Relaxed crystal structures

Ag3Ni2F7 (Cm), relaxed in r2SCAN+U:
{"group": "Cm", "cell": {"a": 10.606, "b": 3.027, "c": 9.778, "beta": 104.4}, "sites": [["Ag", "2a", 0.254, 0, 0], ["Ag", "2a", 0.827, 0, 0.395], ["Ag", "2a", 0.6521, 0, 0.6017], ["Ni", "2a", 0.043, 0, 0.2009], ["Ni", "2a", 0.9551, 0, 0.8014], ["F", "2a", 0.943, 0, 0.0007], ["F", "2a", 0.6604, 0, 0.1677], ["F", "2a", 0.5873, 0, 0.8406], ["F", "2a", 0.4268, 0, 0.2345], ["F", "2a", 0.3229, 0, 0.7628], ["F", "2a", 0.1406, 0, 0.4006], ["F", "2a", 0.9695, 0, 0.6051]]}

Ag3Ni2F7 (C2/m), relaxed in r2SCAN+U:
{"group": "C2/m", "cell": {"a": 19.541, "b": 3.037, "c": 5.379, "beta": 100.66}, "sites": [["Ag", "2a", 0, 0, 0], ["Ag", "4i", 0.595, 0, 0.4948], ["Ni", "4i", 0.6886, 0, 1.0801], ["F", "2c", 0, 0, 0.5], ["F", "4i", 0.8242, 0, 0.6907], ["F", "4i", 0.2053, 0, 0.8443], ["F", "4i", 0.5891, 0, -0.061]]}

Ag3Ni2F7 (Amm2), relaxed in r2SCAN+U:
{"group": "Amm2", "cell": {"a": 3.042, "b": 18.352, "c": 5.672}, "sites": [["Ag", "2b", 0.5, 0, 0.553], ["Ag", "4e", 0.5, 0.2035, 0.4578], ["Ni", "4d", 0, 0.1025, 0.0095], ["F", "2a", 0, 0, 0.8941], ["F", "4e", 0.5, 0.0841, 0.2379], ["F", "4e", 0.5, 0.121, 0.7815], ["F", "4d", 0, 0.2056, 0.1135]]}

Ag3Ni2F7 (Amm2), relaxed in r2SCAN+U:
{"group": "Amm2", "cell": {"a": 3.004, "b": 18.373, "c": 5.651}, "sites": [["Ag", "2a", 0, 0, 0.479], ["Ag", "4e", 0.5, 0.2029, 0.4455], ["Ni", "4d", 0, 0.1019, -0.01], ["F", "2a", 0, 0, 0.8781], ["F", "4e", 0.5, 0.0808, 0.2269], ["F", "4e", 0.5, 0.1213, 0.7633], ["F", "4d", 0, 0.2042, 0.0999]]}

Ag3Ni2F7 (C2/m), relaxed in r2SCAN+U:
{"group": "C2/m", "cell": {"a": 11.733, "b": 3.059, "c": 9.251, "beta": 87.64}, "sites": [["Ag", "2d", 0, 0.5, 0.5], ["Ag", "4i", 0.1869, 0, 0.3376], ["Ni", "4i", 0.9208, 0, 0.1837], ["F", "2a", 0, 0, 0], ["F", "4i", 0.8514, 0, 0.3956], ["F", "4i", 0.5263, 0, 0.253], ["F", "4i", 0.3175, 0, 0.1476]]}

AgNiF3 (R-3), relaxed in r2SCAN+U:
{"group": "R-3", "cell": {"a": 5.279, "c": 16.732}, "sites": [["Ag", "6c", 0, 0, 0.3522], ["Ni", "6c", 0, 0, 0.1628], ["F", "18f", 0.326, 0.0355, 0.2339]]}
